Relaxed structures: F-43m CdS(110) on P63/mmc K3Sb(0001)

5 cells of CdS(110) on 4 of K3Sb(0001), with [001] along [11-20]; the film is strained by +2.9% and +0.8% in the plane and −2.1% along its normal. The learned potential PET-MAD placed the film on the substrate, for up to three pairs of terminations. DFT then relaxed up to 6 Å on each side of the interface, with the rest of the substrate held and the rest of the film rigid, and the same atoms of each slab alone.

The strained slab of F-43m CdS(110) alone (55 Cd and 55 S atoms), relaxed in r2SCAN+rVV10:
110
Lattice="6.0301 0 0 0 20.8888 0 0 0 33.6" pbc="T T F"
S 1.396 4.167 6.558
S 1.395 8.345 6.556
S 1.395 12.523 6.558
S 1.394 16.701 6.558
S 1.395 20.878 6.556
Cd 0.256 2.079 7.194
Cd 0.256 6.257 7.193
Cd 0.255 10.436 7.193
Cd 0.254 14.613 7.194
Cd 0.254 18.79 7.193
Cd 2.867 4.164 8.588
Cd 2.867 8.341 8.586
Cd 2.868 12.519 8.587
Cd 2.867 16.697 8.588
Cd 2.867 20.874 8.587
S 4.326 2.075 8.741
S 4.326 6.253 8.741
S 4.327 10.43 8.741
S 4.327 14.608 8.741
S 4.325 18.785 8.741
S 1.324 4.151 10.689
S 1.325 8.328 10.688
S 1.325 12.506 10.688
S 1.325 16.683 10.689
S 1.325 20.86 10.689
Cd 5.888 2.06 10.777
Cd 5.887 6.239 10.776
Cd 5.888 10.416 10.776
Cd 5.888 14.594 10.776
Cd 5.887 18.771 10.777
S 4.299 2.047 12.742
Cd 2.828 4.136 12.743
S 4.299 6.225 12.742
Cd 2.828 8.313 12.743
S 4.299 10.403 12.742
Cd 2.828 12.491 12.743
S 4.299 14.58 12.742
Cd 2.828 16.669 12.743
S 4.299 18.758 12.742
Cd 2.828 20.847 12.743
Cd 5.843 2.047 14.771
S 1.284 4.136 14.77
Cd 5.843 6.224 14.771
S 1.284 8.314 14.77
Cd 5.843 10.402 14.771
S 1.284 12.492 14.77
Cd 5.843 14.58 14.771
S 1.284 16.669 14.77
Cd 5.843 18.758 14.771
S 1.284 20.847 14.77
S 4.299 2.047 16.799
Cd 2.828 4.136 16.8
S 4.299 6.225 16.799
Cd 2.828 8.313 16.8
S 4.299 10.403 16.799
Cd 2.828 12.491 16.8
S 4.299 14.58 16.799
Cd 2.828 16.669 16.8
S 4.299 18.758 16.799
Cd 2.828 20.847 16.8
Cd 5.843 2.047 18.828
S 1.284 4.136 18.827
Cd 5.843 6.224 18.828
S 1.284 8.314 18.827
Cd 5.843 10.402 18.828
S 1.284 12.492 18.827
Cd 5.843 14.58 18.828
S 1.284 16.669 18.827
Cd 5.843 18.758 18.828
S 1.284 20.847 18.827
S 4.299 2.047 20.856
Cd 2.828 4.136 20.857
S 4.299 6.225 20.856
Cd 2.828 8.313 20.857
S 4.299 10.403 20.856
Cd 2.828 12.491 20.857
S 4.299 14.58 20.856
Cd 2.828 16.669 20.857
S 4.299 18.758 20.856
Cd 2.828 20.847 20.857
Cd 5.886 2.06 22.823
Cd 5.886 6.238 22.823
Cd 5.886 10.415 22.823
Cd 5.886 14.593 22.823
Cd 5.886 18.771 22.823
S 1.324 4.149 22.912
S 1.324 8.327 22.912
S 1.324 12.505 22.912
S 1.324 16.683 22.912
S 1.324 20.86 22.912
S 4.327 2.074 24.86
S 4.327 6.252 24.86
S 4.327 10.429 24.86
S 4.327 14.607 24.86
S 4.327 18.785 24.86
Cd 2.868 4.162 25.014
Cd 2.868 8.34 25.014
Cd 2.868 12.518 25.014
Cd 2.868 16.696 25.014
Cd 2.868 20.874 25.014
Cd 0.259 2.078 26.407
Cd 0.259 6.256 26.407
Cd 0.259 10.433 26.407
Cd 0.259 14.611 26.407
Cd 0.259 18.789 26.407
S 1.402 4.166 27.044
S 1.402 8.343 27.044
S 1.402 12.521 27.044
S 1.402 16.699 27.044
S 1.402 20.877 27.044
